Relaxed structures from a DFT study of these cases:
- a 2-atom Nb cluster on Ru(0001)
- a single Nb adatom on Ru(0001)
- a 3-atom Nb cluster on Ru(0001)
- a 4-atom Nb cluster on Ru(0001)
- a 5-atom Nb cluster on Ru(0001)
- a 6-atom Nb cluster on Ru(0001)

They can include metastable forms and reference structures, such as a clean host or a free molecule. Learned potentials proposed many of the starting structures, and made any amorphous part.

A slab (NbRu64), relaxed in r2SCAN+rVV10 with the first 32 atoms held:
65
Lattice="10.7864 0 0 5.3932 9.3413 0 0 0 24.9" pbc="T T F"
Ru 0 0 2
Ru 2.697 0 2
Ru 5.393 0 2
Ru 8.09 0 2
Ru 1.348 2.335 2
Ru 4.045 2.335 2
Ru 6.742 2.335 2
Ru 9.438 2.335 2
Ru 2.697 4.671 2
Ru 5.393 4.671 2
Ru 8.09 4.671 2
Ru 10.786 4.671 2
Ru 4.045 7.006 2
Ru 6.742 7.006 2
Ru 9.438 7.006 2
Ru 12.135 7.006 2
Ru 2.697 1.557 4.127
Ru 5.393 1.557 4.127
Ru 8.09 1.557 4.127
Ru 10.786 1.557 4.127
Ru 4.045 3.892 4.127
Ru 6.742 3.892 4.127
Ru 9.438 3.892 4.127
Ru 12.135 3.892 4.127
Ru 5.393 6.228 4.127
Ru 8.09 6.228 4.127
Ru 10.786 6.228 4.127
Ru 13.483 6.228 4.127
Ru 6.742 8.563 4.127
Ru 9.438 8.563 4.127
Ru 12.135 8.563 4.127
Ru 14.831 8.563 4.127
Ru 2.7 0.001 6.246
Ru 5.399 0.013 6.236
Ru 8.092 0.002 6.233
Ru 10.786 0.013 6.236
Ru 6.735 2.328 6.235
Ru 9.449 2.329 6.236
Ru 5.397 4.673 6.246
Ru 8.093 4.67 6.245
Ru 10.789 4.673 6.245
Ru 6.742 7.009 6.245
Ru 9.442 7.009 6.245
Ru 12.149 7.005 6.236
Ru 14.822 7.005 6.235
Ru 1.358 2.341 6.259
Ru 4.04 2.341 6.259
Ru 2.7 4.664 6.259
Ru 2.699 1.548 8.307
Ru 5.389 1.562 8.326
Ru 10.794 1.562 8.326
Ru 4.056 3.899 8.307
Ru 6.746 3.892 8.309
Ru 9.439 3.892 8.309
Ru 12.128 3.899 8.307
Ru 5.395 6.232 8.309
Ru 8.091 6.229 8.297
Ru 10.789 6.232 8.309
Ru 13.485 6.222 8.326
Ru 6.741 8.564 8.309
Ru 9.443 8.562 8.309
Ru 8.092 1.659 8.385
Ru 12.049 8.514 8.384
Ru 14.921 8.514 8.385
Nb 8.095 0.003 10.104

A slab (NbRu64), relaxed in RPBE with the first 32 atoms held:
65
Lattice="10.9376 0 0 5.4688 9.4723 0 0 0 25.2491" pbc="T T F"
Ru 0 0 2.028
Ru 2.735 0 2.028
Ru 5.469 0 2.028
Ru 8.203 0 2.028
Ru 1.367 2.368 2.028
Ru 4.102 2.368 2.028
Ru 6.837 2.368 2.028
Ru 9.57 2.368 2.028
Ru 2.735 4.737 2.028
Ru 5.469 4.737 2.028
Ru 8.203 4.737 2.028
Ru 10.937 4.737 2.028
Ru 4.102 7.104 2.028
Ru 6.836 7.104 2.028
Ru 9.57 7.104 2.028
Ru 12.305 7.104 2.028
Ru 2.735 1.579 4.185
Ru 5.469 1.579 4.185
Ru 8.203 1.579 4.185
Ru 10.937 1.579 4.185
Ru 4.102 3.947 4.185
Ru 6.836 3.947 4.185
Ru 9.57 3.947 4.185
Ru 12.305 3.947 4.185
Ru 5.469 6.315 4.185
Ru 8.203 6.315 4.185
Ru 10.937 6.315 4.185
Ru 13.672 6.315 4.185
Ru 6.837 8.683 4.185
Ru 9.57 8.683 4.185
Ru 12.305 8.683 4.185
Ru 15.039 8.683 4.185
Ru 5.471 0.011 6.322
Ru 8.202 0 6.315
Ru 10.933 0.011 6.322
Ru 1.374 2.372 6.347
Ru 4.093 2.372 6.347
Ru 6.826 2.359 6.322
Ru 9.578 2.359 6.322
Ru 2.733 4.726 6.347
Ru 5.468 4.736 6.332
Ru 8.202 4.733 6.332
Ru 10.936 4.736 6.332
Ru 6.833 7.105 6.332
Ru 9.572 7.105 6.332
Ru 12.316 7.101 6.322
Ru 15.026 7.101 6.322
Ru 8.202 9.471 6.332
Ru 2.733 1.566 8.42
Ru 5.461 1.583 8.439
Ru 10.944 1.582 8.439
Ru 6.839 3.944 8.422
Ru 9.566 3.944 8.421
Ru 4.111 3.952 8.42
Ru 12.293 3.952 8.42
Ru 5.468 6.319 8.422
Ru 8.202 6.314 8.408
Ru 10.937 6.319 8.421
Ru 13.671 6.306 8.439
Ru 6.831 8.681 8.422
Ru 9.574 8.681 8.422
Ru 8.202 1.68 8.501
Ru 12.216 8.632 8.501
Ru 15.126 8.632 8.501
Nb 8.204 0.001 10.235

A slab (NbRu64), relaxed in PBEsol with the first 32 atoms held:
65
Lattice="10.7644 0 0 5.3822 9.3222 0 0 0 24.8492" pbc="T T F"
Ru 0 0 1.996
Ru 2.692 0 1.996
Ru 5.382 0 1.996
Ru 8.073 0 1.996
Ru 1.345 2.33 1.996
Ru 4.037 2.33 1.996
Ru 6.728 2.33 1.996
Ru 9.419 2.33 1.996
Ru 2.692 4.662 1.996
Ru 5.382 4.662 1.996
Ru 8.073 4.662 1.996
Ru 10.764 4.662 1.996
Ru 4.037 6.992 1.996
Ru 6.728 6.992 1.996
Ru 9.419 6.992 1.996
Ru 12.11 6.992 1.996
Ru 2.692 1.554 4.119
Ru 5.382 1.554 4.119
Ru 8.073 1.554 4.119
Ru 10.764 1.554 4.119
Ru 4.037 3.884 4.119
Ru 6.728 3.884 4.119
Ru 9.419 3.884 4.119
Ru 12.11 3.884 4.119
Ru 5.382 6.215 4.119
Ru 8.073 6.215 4.119
Ru 10.764 6.215 4.119
Ru 13.456 6.215 4.119
Ru 6.728 8.546 4.119
Ru 9.419 8.546 4.119
Ru 12.11 8.546 4.119
Ru 14.801 8.546 4.119
Ru 5.384 0.011 6.224
Ru 8.073 0 6.218
Ru 10.761 0.011 6.224
Ru 1.351 2.334 6.247
Ru 4.029 2.334 6.247
Ru 6.718 2.322 6.224
Ru 9.427 2.322 6.224
Ru 2.69 4.653 6.247
Ru 5.383 4.661 6.233
Ru 8.073 4.658 6.232
Ru 10.763 4.661 6.233
Ru 6.725 6.993 6.232
Ru 9.42 6.993 6.232
Ru 12.12 6.988 6.224
Ru 14.789 6.988 6.224
Ru 8.072 9.321 6.234
Ru 2.69 1.543 8.292
Ru 5.376 1.557 8.313
Ru 10.769 1.556 8.313
Ru 4.045 3.889 8.292
Ru 6.729 3.884 8.294
Ru 9.416 3.884 8.294
Ru 12.1 3.889 8.292
Ru 5.382 6.216 8.294
Ru 8.072 6.215 8.281
Ru 10.763 6.217 8.294
Ru 13.455 6.208 8.313
Ru 6.726 8.544 8.294
Ru 9.42 8.543 8.295
Ru 8.072 1.652 8.362
Ru 12.024 8.496 8.362
Ru 14.886 8.496 8.362
Nb 8.075 0.001 10.081

A slab (Nb2Ru64), relaxed in r2SCAN+rVV10 with the first 32 atoms held:
66
Lattice="10.7864 0 0 5.3932 9.3413 0 0 0 24.9" pbc="T T F"
Ru 0 0 2
Ru 2.697 0 2
Ru 5.393 0 2
Ru 8.09 0 2
Ru 1.348 2.335 2
Ru 4.045 2.335 2
Ru 6.742 2.335 2
Ru 9.438 2.335 2
Ru 2.697 4.671 2
Ru 5.393 4.671 2
Ru 8.09 4.671 2
Ru 10.786 4.671 2
Ru 4.045 7.006 2
Ru 6.742 7.006 2
Ru 9.438 7.006 2
Ru 12.135 7.006 2
Ru 2.697 1.557 4.127
Ru 5.393 1.557 4.127
Ru 8.09 1.557 4.127
Ru 10.786 1.557 4.127
Ru 4.045 3.892 4.127
Ru 6.742 3.892 4.127
Ru 9.438 3.892 4.127
Ru 12.135 3.892 4.127
Ru 5.393 6.228 4.127
Ru 8.09 6.228 4.127
Ru 10.786 6.228 4.127
Ru 13.483 6.228 4.127
Ru 6.742 8.563 4.127
Ru 9.438 8.563 4.127
Ru 12.135 8.563 4.127
Ru 14.831 8.563 4.127
Ru 2.704 0.014 6.248
Ru 8.088 -0.001 6.242
Ru 4.041 2.321 6.232
Ru 6.754 2.333 6.225
Ru 5.397 4.673 6.237
Ru 8.09 4.676 6.243
Ru 10.802 4.67 6.248
Ru 13.469 4.674 6.232
Ru 6.746 7.004 6.243
Ru 9.448 7.012 6.209
Ru 12.128 7.011 6.227
Ru 14.836 7.018 6.225
Ru 10.787 9.333 6.227
Ru 10.787 0.005 6.253
Ru 9.442 2.334 6.254
Ru 12.13 2.332 6.261
Ru 2.69 1.564 8.329
Ru 8.094 1.556 8.319
Ru 10.781 1.554 8.301
Ru 4.035 3.886 8.297
Ru 6.742 3.899 8.302
Ru 9.426 3.889 8.306
Ru 12.137 3.883 8.328
Ru 5.399 6.224 8.302
Ru 8.092 6.229 8.315
Ru 6.732 8.554 8.306
Ru 14.832 8.567 8.319
Ru 5.403 1.665 8.378
Ru 10.705 6.17 8.405
Ru 13.581 6.182 8.378
Ru 9.347 8.522 8.405
Ru 12.182 8.591 8.477
Nb 5.211 0.189 10.159
Nb 12.207 6.755 10.158

A slab (Nb2Ru64), relaxed in RPBE with the first 32 atoms held:
66
Lattice="10.9376 0 0 5.4688 9.4723 0 0 0 25.2491" pbc="T T F"
Ru 0 0 2.028
Ru 2.735 0 2.028
Ru 5.469 0 2.028
Ru 8.203 0 2.028
Ru 1.367 2.368 2.028
Ru 4.102 2.368 2.028
Ru 6.837 2.368 2.028
Ru 9.57 2.368 2.028
Ru 2.735 4.737 2.028
Ru 5.469 4.737 2.028
Ru 8.203 4.737 2.028
Ru 10.937 4.737 2.028
Ru 4.102 7.104 2.028
Ru 6.836 7.104 2.028
Ru 9.57 7.104 2.028
Ru 12.305 7.104 2.028
Ru 2.735 1.579 4.185
Ru 5.469 1.579 4.185
Ru 8.203 1.579 4.185
Ru 10.937 1.579 4.185
Ru 4.102 3.947 4.185
Ru 6.836 3.947 4.185
Ru 9.57 3.947 4.185
Ru 12.305 3.947 4.185
Ru 5.469 6.315 4.185
Ru 8.203 6.315 4.185
Ru 10.937 6.315 4.185
Ru 13.672 6.315 4.185
Ru 6.837 8.683 4.185
Ru 9.57 8.683 4.185
Ru 12.305 8.683 4.185
Ru 15.039 8.683 4.185
Ru 2.739 0.013 6.335
Ru 10.936 0.004 6.342
Ru 4.095 2.353 6.319
Ru 6.848 2.365 6.31
Ru 9.573 2.365 6.342
Ru 5.47 4.737 6.323
Ru 8.201 4.74 6.329
Ru 10.951 4.734 6.335
Ru 13.656 4.738 6.318
Ru 6.838 7.101 6.33
Ru 9.579 7.109 6.296
Ru 12.296 7.108 6.311
Ru 15.043 7.116 6.31
Ru 10.937 9.463 6.311
Ru 13.669 9.471 6.328
Ru 12.298 2.364 6.351
Ru 2.726 1.585 8.443
Ru 8.206 1.577 8.432
Ru 10.93 1.575 8.414
Ru 4.091 3.941 8.411
Ru 9.555 3.944 8.418
Ru 12.306 3.936 8.443
Ru 6.833 3.953 8.413
Ru 5.473 6.309 8.414
Ru 8.205 6.316 8.428
Ru 6.825 8.671 8.418
Ru 15.039 8.686 8.432
Ru 5.477 1.685 8.497
Ru 10.856 6.254 8.525
Ru 13.768 6.269 8.497
Ru 9.477 8.643 8.525
Ru 12.352 8.71 8.594
Nb 5.287 0.183 10.293
Nb 12.373 6.856 10.293

A slab (Nb2Ru64), relaxed in PBEsol with the first 32 atoms held:
66
Lattice="10.7644 0 0 5.3822 9.3222 0 0 0 24.8492" pbc="T T F"
Ru 0 0 1.996
Ru 2.692 0 1.996
Ru 5.382 0 1.996
Ru 8.073 0 1.996
Ru 1.345 2.33 1.996
Ru 4.037 2.33 1.996
Ru 6.728 2.33 1.996
Ru 9.419 2.33 1.996
Ru 2.692 4.662 1.996
Ru 5.382 4.662 1.996
Ru 8.073 4.662 1.996
Ru 10.764 4.662 1.996
Ru 4.037 6.992 1.996
Ru 6.728 6.992 1.996
Ru 9.419 6.992 1.996
Ru 12.11 6.992 1.996
Ru 2.692 1.554 4.119
Ru 5.382 1.554 4.119
Ru 8.073 1.554 4.119
Ru 10.764 1.554 4.119
Ru 4.037 3.884 4.119
Ru 6.728 3.884 4.119
Ru 9.419 3.884 4.119
Ru 12.11 3.884 4.119
Ru 5.382 6.215 4.119
Ru 8.073 6.215 4.119
Ru 10.764 6.215 4.119
Ru 13.456 6.215 4.119
Ru 6.728 8.546 4.119
Ru 9.419 8.546 4.119
Ru 12.11 8.546 4.119
Ru 14.801 8.546 4.119
Ru 2.696 0.013 6.236
Ru 8.073 0 6.228
Ru 10.763 0.003 6.242
Ru 4.03 2.318 6.221
Ru 6.74 2.328 6.214
Ru 9.421 2.328 6.242
Ru 5.383 4.662 6.224
Ru 8.072 4.665 6.231
Ru 10.777 4.659 6.235
Ru 13.441 4.662 6.221
Ru 6.73 6.988 6.231
Ru 9.427 6.997 6.2
Ru 12.101 6.995 6.216
Ru 14.804 7.003 6.214
Ru 10.763 9.313 6.216
Ru 12.105 2.328 6.252
Ru 10.758 1.55 8.287
Ru 2.684 1.559 8.317
Ru 8.076 1.554 8.306
Ru 4.026 3.878 8.286
Ru 6.726 3.891 8.287
Ru 9.405 3.88 8.291
Ru 12.11 3.876 8.316
Ru 5.388 6.211 8.287
Ru 8.072 6.214 8.3
Ru 6.716 8.536 8.291
Ru 14.802 8.548 8.306
Ru 5.39 1.656 8.354
Ru 10.685 6.158 8.387
Ru 13.548 6.17 8.355
Ru 9.33 8.505 8.387
Ru 12.158 8.573 8.441
Nb 5.212 0.176 10.138
Nb 12.177 6.756 10.138

A slab (Nb3Ru64), relaxed in r2SCAN+rVV10 with the first 32 atoms held:
67
Lattice="10.7864 0 0 5.3932 9.3413 0 0 0 24.9" pbc="T T F"
Ru 0 0 2
Ru 2.697 0 2
Ru 5.393 0 2
Ru 8.09 0 2
Ru 1.348 2.335 2
Ru 4.045 2.335 2
Ru 6.742 2.335 2
Ru 9.438 2.335 2
Ru 2.697 4.671 2
Ru 5.393 4.671 2
Ru 8.09 4.671 2
Ru 10.786 4.671 2
Ru 4.045 7.006 2
Ru 6.742 7.006 2
Ru 9.438 7.006 2
Ru 12.135 7.006 2
Ru 2.697 1.557 4.127
Ru 5.393 1.557 4.127
Ru 8.09 1.557 4.127
Ru 10.786 1.557 4.127
Ru 4.045 3.892 4.127
Ru 6.742 3.892 4.127
Ru 9.438 3.892 4.127
Ru 12.135 3.892 4.127
Ru 5.393 6.228 4.127
Ru 8.09 6.228 4.127
Ru 10.786 6.228 4.127
Ru 13.483 6.228 4.127
Ru 6.742 8.563 4.127
Ru 9.438 8.563 4.127
Ru 12.135 8.563 4.127
Ru 14.831 8.563 4.127
Ru 0.016 0.009 6.219
Ru 2.683 0.01 6.22
Ru 5.392 0.011 6.228
Ru 8.093 0.011 6.228
Ru 1.35 2.319 6.22
Ru 4.043 2.335 6.242
Ru 9.442 2.334 6.242
Ru 2.705 4.665 6.228
Ru 10.781 4.664 6.228
Ru 4.055 7.004 6.228
Ru 6.742 7.011 6.242
Ru 9.429 7.004 6.228
Ru 12.136 7.007 6.227
Ru 6.744 2.339 6.258
Ru 5.398 4.671 6.257
Ru 8.089 4.67 6.257
Ru 5.409 1.559 8.319
Ru 8.076 1.559 8.319
Ru 4.054 3.905 8.319
Ru 6.743 3.893 8.292
Ru 9.431 3.904 8.319
Ru 5.388 6.215 8.319
Ru 8.096 6.215 8.319
Ru 10.782 6.225 8.294
Ru 13.488 6.224 8.295
Ru 12.134 8.569 8.294
Ru 12.136 3.988 8.373
Ru 9.521 8.516 8.373
Ru 14.749 8.515 8.371
Ru 2.764 1.596 8.506
Ru 10.722 1.594 8.505
Ru 6.741 8.489 8.505
Nb 12.135 2.613 10.235
Nb 8.33 9.202 10.235
Nb 15.937 9.202 10.236

A slab (Nb3Ru64), relaxed in RPBE with the first 32 atoms held:
67
Lattice="10.9376 0 0 5.4688 9.4723 0 0 0 25.2491" pbc="T T F"
Ru 0 0 2.028
Ru 2.735 0 2.028
Ru 5.469 0 2.028
Ru 8.203 0 2.028
Ru 1.367 2.368 2.028
Ru 4.102 2.368 2.028
Ru 6.837 2.368 2.028
Ru 9.57 2.368 2.028
Ru 2.735 4.737 2.028
Ru 5.469 4.737 2.028
Ru 8.203 4.737 2.028
Ru 10.937 4.737 2.028
Ru 4.102 7.104 2.028
Ru 6.836 7.104 2.028
Ru 9.57 7.104 2.028
Ru 12.305 7.104 2.028
Ru 2.735 1.579 4.185
Ru 5.469 1.579 4.185
Ru 8.203 1.579 4.185
Ru 10.937 1.579 4.185
Ru 4.102 3.947 4.185
Ru 6.836 3.947 4.185
Ru 9.57 3.947 4.185
Ru 12.305 3.947 4.185
Ru 5.469 6.315 4.185
Ru 8.203 6.315 4.185
Ru 10.937 6.315 4.185
Ru 13.672 6.315 4.185
Ru 6.837 8.683 4.185
Ru 9.57 8.683 4.185
Ru 12.305 8.683 4.185
Ru 15.039 8.683 4.185
Ru 0.014 0.008 6.304
Ru 2.72 0.008 6.304
Ru 5.466 0.01 6.314
Ru 8.205 0.01 6.314
Ru 1.367 2.352 6.304
Ru 4.099 2.366 6.327
Ru 6.835 2.371 6.346
Ru 9.572 2.367 6.327
Ru 2.741 4.729 6.314
Ru 5.471 4.734 6.346
Ru 8.2 4.734 6.346
Ru 10.93 4.729 6.314
Ru 4.111 7.101 6.314
Ru 6.836 7.107 6.327
Ru 9.56 7.101 6.314
Ru 12.304 7.104 6.311
Ru 5.484 1.579 8.432
Ru 8.188 1.579 8.432
Ru 6.836 3.947 8.406
Ru 4.109 3.96 8.432
Ru 9.562 3.96 8.432
Ru 5.461 6.302 8.432
Ru 8.21 6.301 8.432
Ru 10.935 6.313 8.406
Ru 13.675 6.313 8.406
Ru 12.305 8.686 8.406
Ru 12.305 4.04 8.495
Ru 9.651 8.636 8.495
Ru 14.958 8.636 8.495
Ru 2.804 1.619 8.626
Ru 10.867 1.62 8.626
Ru 6.836 8.602 8.625
Nb 12.305 2.639 10.371
Nb 8.437 9.337 10.371
Nb 16.172 9.338 10.37

A slab (Nb3Ru64), relaxed in PBEsol with the first 32 atoms held:
67
Lattice="10.7644 0 0 5.3822 9.3222 0 0 0 24.8492" pbc="T T F"
Ru 0 0 1.996
Ru 2.692 0 1.996
Ru 5.382 0 1.996
Ru 8.073 0 1.996
Ru 1.345 2.33 1.996
Ru 4.037 2.33 1.996
Ru 6.728 2.33 1.996
Ru 9.419 2.33 1.996
Ru 2.692 4.662 1.996
Ru 5.382 4.662 1.996
Ru 8.073 4.662 1.996
Ru 10.764 4.662 1.996
Ru 4.037 6.992 1.996
Ru 6.728 6.992 1.996
Ru 9.419 6.992 1.996
Ru 12.11 6.992 1.996
Ru 2.692 1.554 4.119
Ru 5.382 1.554 4.119
Ru 8.073 1.554 4.119
Ru 10.764 1.554 4.119
Ru 4.037 3.884 4.119
Ru 6.728 3.884 4.119
Ru 9.419 3.884 4.119
Ru 12.11 3.884 4.119
Ru 5.382 6.215 4.119
Ru 8.073 6.215 4.119
Ru 10.764 6.215 4.119
Ru 13.456 6.215 4.119
Ru 6.728 8.546 4.119
Ru 9.419 8.546 4.119
Ru 12.11 8.546 4.119
Ru 14.801 8.546 4.119
Ru 0.014 0.008 6.209
Ru 2.677 0.008 6.209
Ru 5.38 0.01 6.218
Ru 8.075 0.01 6.218
Ru 1.345 2.315 6.209
Ru 4.036 2.33 6.227
Ru 6.727 2.333 6.247
Ru 9.419 2.33 6.227
Ru 2.699 4.655 6.218
Ru 5.384 4.66 6.247
Ru 8.071 4.66 6.247
Ru 10.757 4.655 6.217
Ru 4.046 6.988 6.218
Ru 6.728 6.992 6.227
Ru 9.409 6.988 6.218
Ru 12.11 6.992 6.215
Ru 5.395 1.554 8.307
Ru 8.06 1.554 8.307
Ru 4.044 3.896 8.307
Ru 6.728 3.884 8.28
Ru 9.411 3.896 8.306
Ru 5.376 6.203 8.306
Ru 8.079 6.203 8.307
Ru 10.76 6.213 8.283
Ru 13.459 6.213 8.283
Ru 12.11 8.55 8.283
Ru 12.11 3.973 8.353
Ru 9.496 8.501 8.353
Ru 14.724 8.501 8.354
Ru 2.756 1.591 8.467
Ru 10.699 1.593 8.467
Ru 6.729 8.469 8.467
Nb 12.111 2.585 10.213
Nb 8.294 9.195 10.213
Nb 15.927 9.196 10.213

A slab (Nb4Ru64), relaxed in r2SCAN+rVV10 with the first 32 atoms held:
68
Lattice="10.7864 0 0 5.3932 9.3413 0 0 0 24.9" pbc="T T F"
Ru 0 0 2
Ru 2.697 0 2
Ru 5.393 0 2
Ru 8.09 0 2
Ru 1.348 2.335 2
Ru 4.045 2.335 2
Ru 6.742 2.335 2
Ru 9.438 2.335 2
Ru 2.697 4.671 2
Ru 5.393 4.671 2
Ru 8.09 4.671 2
Ru 10.786 4.671 2
Ru 4.045 7.006 2
Ru 6.742 7.006 2
Ru 9.438 7.006 2
Ru 12.135 7.006 2
Ru 2.697 1.557 4.127
Ru 5.393 1.557 4.127
Ru 8.09 1.557 4.127
Ru 10.786 1.557 4.127
Ru 4.045 3.892 4.127
Ru 6.742 3.892 4.127
Ru 9.438 3.892 4.127
Ru 12.135 3.892 4.127
Ru 5.393 6.228 4.127
Ru 8.09 6.228 4.127
Ru 10.786 6.228 4.127
Ru 13.483 6.228 4.127
Ru 6.742 8.563 4.127
Ru 9.438 8.563 4.127
Ru 12.135 8.563 4.127
Ru 14.831 8.563 4.127
Ru 1.349 2.332 6.234
Ru 4.046 2.336 6.214
Ru 6.742 2.314 6.217
Ru 9.439 2.336 6.215
Ru 5.4 4.68 6.213
Ru 8.085 4.68 6.214
Ru 10.788 4.686 6.224
Ru 13.484 4.685 6.224
Ru 4.053 7 6.247
Ru 6.743 6.983 6.233
Ru 9.433 7 6.248
Ru 8.103 9.336 6.232
Ru 16.17 9.336 6.232
Ru 5.407 0.011 6.253
Ru 8.078 0.012 6.254
Ru 12.136 7.003 6.258
Ru 2.694 1.545 8.309
Ru 10.791 1.544 8.309
Ru 12.135 3.892 8.289
Ru 10.799 6.228 8.313
Ru 13.472 6.228 8.313
Ru 12.136 8.536 8.32
Ru 9.445 8.557 8.329
Ru 14.826 8.557 8.328
Ru 3.962 3.855 8.354
Ru 6.741 3.858 8.386
Ru 9.524 3.856 8.354
Ru 6.743 8.65 8.366
Ru 5.306 1.521 8.466
Ru 8.179 1.522 8.469
Ru 5.333 6.233 8.514
Ru 8.15 6.234 8.515
Nb 6.74 7.238 10.226
Nb 6.74 1.724 10.298
Nb 5.242 4.402 10.265
Nb 8.241 4.403 10.263

A slab (Nb4Ru64), relaxed in r2SCAN+rVV10 with the first 32 atoms held:
68
Lattice="10.7864 0 0 5.3932 9.3413 0 0 0 24.9" pbc="T T F"
Ru 0 0 2
Ru 2.697 0 2
Ru 5.393 0 2
Ru 8.09 0 2
Ru 1.348 2.335 2
Ru 4.045 2.335 2
Ru 6.742 2.335 2
Ru 9.438 2.335 2
Ru 2.697 4.671 2
Ru 5.393 4.671 2
Ru 8.09 4.671 2
Ru 10.786 4.671 2
Ru 4.045 7.006 2
Ru 6.742 7.006 2
Ru 9.438 7.006 2
Ru 12.135 7.006 2
Ru 2.697 1.557 4.127
Ru 5.393 1.557 4.127
Ru 8.09 1.557 4.127
Ru 10.786 1.557 4.127
Ru 4.045 3.892 4.127
Ru 6.742 3.892 4.127
Ru 9.438 3.892 4.127
Ru 12.135 3.892 4.127
Ru 5.393 6.228 4.127
Ru 8.09 6.228 4.127
Ru 10.786 6.228 4.127
Ru 13.483 6.228 4.127
Ru 6.742 8.563 4.127
Ru 9.438 8.563 4.127
Ru 12.135 8.563 4.127
Ru 14.831 8.563 4.127
Ru 2.699 0.01 6.239
Ru 5.395 0.01 6.239
Ru 8.107 0.01 6.215
Ru 10.773 0.01 6.215
Ru 1.357 2.341 6.241
Ru 6.738 2.34 6.241
Ru 9.44 2.319 6.215
Ru 8.085 4.668 6.239
Ru 10.796 4.668 6.239
Ru 4.047 7.001 6.241
Ru 6.736 7.003 6.239
Ru 9.44 7.008 6.243
Ru 12.144 7.003 6.239
Ru 4.048 2.337 6.259
Ru 2.699 4.673 6.259
Ru 5.395 4.672 6.258
Ru 2.703 1.55 8.323
Ru 5.391 1.55 8.323
Ru 4.047 3.894 8.299
Ru 6.748 3.901 8.322
Ru 9.44 3.946 8.309
Ru 12.131 3.902 8.323
Ru 5.404 6.229 8.323
Ru 8.085 6.225 8.3
Ru 10.794 6.224 8.3
Ru 13.476 6.229 8.323
Ru 6.789 8.537 8.31
Ru 12.092 8.538 8.308
Ru 9.439 8.572 8.3
Ru 8.043 1.586 8.455
Ru 10.838 1.587 8.455
Ru 14.832 8.508 8.456
Nb 9.439 2.521 10.367
Nb 5.553 9.253 10.365
Nb 13.324 9.253 10.368
Nb 9.434 0.783 12.097

A slab (Nb4Ru64), relaxed in RPBE with the first 32 atoms held:
68
Lattice="10.9376 0 0 5.4688 9.4723 0 0 0 25.2491" pbc="T T F"
Ru 0 0 2.028
Ru 2.735 0 2.028
Ru 5.469 0 2.028
Ru 8.203 0 2.028
Ru 1.367 2.368 2.028
Ru 4.102 2.368 2.028
Ru 6.837 2.368 2.028
Ru 9.57 2.368 2.028
Ru 2.735 4.737 2.028
Ru 5.469 4.737 2.028
Ru 8.203 4.737 2.028
Ru 10.937 4.737 2.028
Ru 4.102 7.104 2.028
Ru 6.836 7.104 2.028
Ru 9.57 7.104 2.028
Ru 12.305 7.104 2.028
Ru 2.735 1.579 4.185
Ru 5.469 1.579 4.185
Ru 8.203 1.579 4.185
Ru 10.937 1.579 4.185
Ru 4.102 3.947 4.185
Ru 6.836 3.947 4.185
Ru 9.57 3.947 4.185
Ru 12.305 3.947 4.185
Ru 5.469 6.315 4.185
Ru 8.203 6.315 4.185
Ru 10.937 6.315 4.185
Ru 13.672 6.315 4.185
Ru 6.837 8.683 4.185
Ru 9.57 8.683 4.185
Ru 12.305 8.683 4.185
Ru 15.039 8.683 4.185
Ru 5.482 0.01 6.341
Ru 8.189 0.01 6.341
Ru 6.836 2.347 6.301
Ru 1.367 2.364 6.319
Ru 4.102 2.369 6.301
Ru 9.57 2.369 6.301
Ru 5.475 4.744 6.299
Ru 8.197 4.744 6.3
Ru 10.937 4.751 6.311
Ru 13.673 4.751 6.311
Ru 4.108 7.097 6.332
Ru 6.836 7.082 6.316
Ru 9.564 7.097 6.332
Ru 12.305 7.102 6.348
Ru 8.215 9.467 6.318
Ru 16.395 9.467 6.318
Ru 2.729 1.566 8.421
Ru 10.943 1.566 8.421
Ru 12.305 3.943 8.4
Ru 10.95 6.313 8.426
Ru 13.659 6.313 8.426
Ru 9.575 8.677 8.44
Ru 12.305 8.659 8.435
Ru 15.035 8.677 8.44
Ru 4.018 3.912 8.479
Ru 6.835 3.909 8.513
Ru 9.655 3.912 8.479
Ru 6.836 8.771 8.486
Ru 5.382 1.54 8.581
Ru 8.29 1.54 8.581
Ru 5.408 6.324 8.635
Ru 8.264 6.324 8.635
Nb 6.836 1.786 10.424
Nb 5.316 4.492 10.399
Nb 8.357 4.493 10.398
Nb 6.835 7.335 10.363

A slab (Nb4Ru64), relaxed in PBEsol with the first 32 atoms held:
68
Lattice="10.7644 0 0 5.3822 9.3222 0 0 0 24.8492" pbc="T T F"
Ru 0 0 1.996
Ru 2.692 0 1.996
Ru 5.382 0 1.996
Ru 8.073 0 1.996
Ru 1.345 2.33 1.996
Ru 4.037 2.33 1.996
Ru 6.728 2.33 1.996
Ru 9.419 2.33 1.996
Ru 2.692 4.662 1.996
Ru 5.382 4.662 1.996
Ru 8.073 4.662 1.996
Ru 10.764 4.662 1.996
Ru 4.037 6.992 1.996
Ru 6.728 6.992 1.996
Ru 9.419 6.992 1.996
Ru 12.11 6.992 1.996
Ru 2.692 1.554 4.119
Ru 5.382 1.554 4.119
Ru 8.073 1.554 4.119
Ru 10.764 1.554 4.119
Ru 4.037 3.884 4.119
Ru 6.728 3.884 4.119
Ru 9.419 3.884 4.119
Ru 12.11 3.884 4.119
Ru 5.382 6.215 4.119
Ru 8.073 6.215 4.119
Ru 10.764 6.215 4.119
Ru 13.456 6.215 4.119
Ru 6.728 8.546 4.119
Ru 9.419 8.546 4.119
Ru 12.11 8.546 4.119
Ru 14.801 8.546 4.119
Ru 5.393 0.008 6.242
Ru 8.062 0.008 6.243
Ru 1.345 2.327 6.221
Ru 4.037 2.332 6.205
Ru 6.728 2.311 6.206
Ru 9.419 2.332 6.205
Ru 5.389 4.669 6.204
Ru 8.067 4.669 6.204
Ru 10.764 4.675 6.214
Ru 13.456 4.675 6.214
Ru 4.042 6.987 6.234
Ru 6.728 6.971 6.223
Ru 9.413 6.987 6.234
Ru 12.11 6.99 6.25
Ru 8.085 9.317 6.22
Ru 16.135 9.317 6.22
Ru 2.687 1.543 8.295
Ru 10.768 1.544 8.295
Ru 3.956 3.852 8.344
Ru 9.499 3.852 8.344
Ru 12.11 3.882 8.277
Ru 10.776 6.214 8.3
Ru 13.443 6.214 8.3
Ru 9.423 8.538 8.316
Ru 12.11 8.523 8.309
Ru 14.797 8.538 8.316
Ru 6.728 8.634 8.348
Ru 5.296 1.52 8.432
Ru 8.159 1.52 8.433
Ru 6.728 3.849 8.368
Ru 5.324 6.222 8.482
Ru 8.131 6.223 8.482
Nb 5.242 4.425 10.249
Nb 8.214 4.428 10.249
Nb 6.726 7.215 10.204
Nb 6.727 1.779 10.266
